Relaxed surfaces of MgZr5N6 (C2/m)

Miller indices refer to the conventional cell with roughly a = 5.5 Å, b = 9.6 Å, c = 5.5 Å, beta = 109.5°. A slab's termination, or an adsorbate's site, needn't be the most stable one. Unless it was free, the lattice is the bulk crystal's, which may come from another functional.

A (131) slab (5 Mg, 30 N and 25 Zr atoms), relaxed in PBEsol:
60
Lattice="7.1519 0 0 -2.866 8.5874 0 0 0 24.0929" pbc="T T F"
N 7.142 0.012 7.455
N 4.302 1.43 7.515
N 1.408 2.862 7.524
Mg 3.585 3.583 7.548
N -1.406 4.289 7.513
N 2.876 5.734 7.493
N 0.017 7.154 7.498
Zr 2.151 0.714 7.632
Zr 6.426 2.151 7.6
Zr 0.743 5.022 7.641
Zr 4.995 6.436 7.637
Zr 2.154 7.871 7.629
N 2.171 0.68 9.75
N 2.13 7.863 9.746
Zr 0.031 0.004 9.785
Zr 4.277 1.461 9.806
N -0.7 2.156 9.758
Zr 1.466 2.884 9.816
N 3.584 3.588 9.789
Zr 5.715 4.301 9.797
N 0.696 5.047 9.764
Zr 2.863 5.692 9.793
N -2.104 6.455 9.777
Mg 0.013 7.155 9.8
N -0.007 0.05 12.043
Zr 2.132 0.72 11.986
Mg -0.701 2.153 12.046
N 1.413 2.849 12.042
N -1.394 4.257 12.05
Zr 0.738 5.012 12.019
Zr -2.134 6.447 12.046
N -0.001 7.167 11.999
N 4.337 1.458 12.051
Zr 3.619 3.586 12.107
N 2.886 5.726 12.094
Zr 2.146 7.882 12.074
Zr 0.036 0.006 14.295
N 2.167 0.718 14.304
Zr 4.285 1.422 14.277
N -0.701 2.15 14.335
Zr 1.473 2.845 14.287
N 3.579 3.626 14.343
Zr -1.432 4.302 14.308
N 0.755 5.031 14.347
Mg 2.872 5.739 14.293
N 4.989 6.439 14.316
Zr 0.021 7.201 14.3
N 2.189 7.846 14.329
Mg 2.166 0.723 16.545
Zr -0.675 2.155 16.493
Zr 3.599 3.592 16.461
Zr 0.731 5.023 16.464
Zr -2.11 6.457 16.456
Zr 2.141 7.872 16.452
N 0.005 0.017 16.579
N 4.343 1.444 16.569
N 1.449 2.877 16.578
N -1.391 4.295 16.638
N 2.868 5.74 16.595
N 0.008 7.159 16.6

A (10-1) slab (5 Mg, 30 N and 25 Zr atoms), relaxed in PBEsol:
60
Lattice="6.3881 0 0 0 9.6061 0 0 0 24.1321" pbc="T T F"
N 3.19 0 7.443
N 6.383 0 7.534
N 6.357 3.202 7.535
N 6.357 6.404 7.535
N 3.216 3.2 7.556
Mg 1.59 4.803 7.573
Zr 4.793 4.803 7.613
N 3.216 6.406 7.556
Zr 1.596 1.579 7.657
Zr 4.78 1.574 7.66
Zr 1.596 8.027 7.657
Zr 4.78 8.032 7.66
Zr 3.171 0 9.79
Mg 6.379 0 9.826
N 1.565 1.58 9.79
N 4.803 1.588 9.78
Zr 0.024 3.215 9.828
Zr 3.166 3.248 9.843
N 1.586 4.803 9.767
N 4.795 4.803 9.764
Zr 0.024 6.391 9.828
Zr 3.166 6.358 9.843
N 1.565 8.026 9.79
N 4.803 8.018 9.78
N 6.374 0 12.003
N 3.209 0 12.129
Zr 1.597 1.561 12.066
Zr 4.791 1.58 12.066
N 3.224 3.232 12.058
N 6.359 3.232 12.074
Zr 1.597 4.803 12.066
Mg 4.791 4.803 12.066
N 3.224 6.374 12.058
N 6.359 6.374 12.074
Zr 1.597 8.045 12.066
Zr 4.791 8.026 12.066
Zr 0.024 0 14.342
Mg 3.204 0 14.306
N 1.63 1.58 14.342
Zr 0.028 3.248 14.289
Zr 3.171 3.215 14.304
Zr 0.028 6.358 14.289
Zr 3.171 6.391 14.304
N 1.63 8.026 14.342
N 4.78 1.588 14.352
N 1.609 4.803 14.365
N 4.788 4.803 14.368
N 4.78 8.018 14.352
Zr 1.598 1.579 16.475
Zr 4.802 1.574 16.472
Zr 4.79 4.803 16.519
Zr 1.598 8.027 16.475
Zr 4.802 8.032 16.472
N 3.2 0 16.598
N 3.226 3.202 16.597
N 6.367 3.2 16.576
Mg 1.605 4.803 16.559
N 3.226 6.404 16.597
N 6.367 6.406 16.576
N 0.005 0 16.689

A (021) slab (3 Mg, 18 N and 15 Zr atoms), relaxed in PBEsol with the first 14 atoms held:
36
Lattice="5.5395 0 0 -0.9126 7.0935 0 0 0 25.3217" pbc="T T F"
N 3.679 1.218 10.753
Mg 2.77 3.252 11.034
N 1.86 5.286 11.316
Zr 1.841 0.27 11.648
N 0.949 2.312 11.899
Zr 0 4.331 12.207
N 4.63 6.393 12.519
Zr 4.611 1.332 12.802
N 3.679 3.364 13.085
Zr 2.77 5.425 13.396
N 2.733 0.351 13.704
Zr 1.841 2.393 13.955
N 0.91 4.47 14.287
Mg 0 6.504 14.569
Mg 5.349 0.068 7.576
N 4.49 2.052 7.906
Zr 3.673 4.006 8.223
N 2.769 6.138 8.387
Zr 2.825 1.056 8.788
N 1.928 3.172 9.004
Zr 1.028 5.224 9.293
N 0.914 0.135 9.539
Zr 0.068 2.193 9.807
N 4.604 4.194 10.113
Zr 3.74 6.248 10.454
N -0.017 1.44 14.913
Zr 4.532 3.472 15.204
N 3.729 5.568 15.501
Zr 3.635 0.504 15.903
N 2.693 2.509 16.047
Zr 1.787 4.525 16.191
N 0.89 6.575 16.594
Zr 0.799 1.645 16.876
N 0.096 3.656 17.167
Zr 4.766 5.704 17.338
N 4.807 0.441 17.663
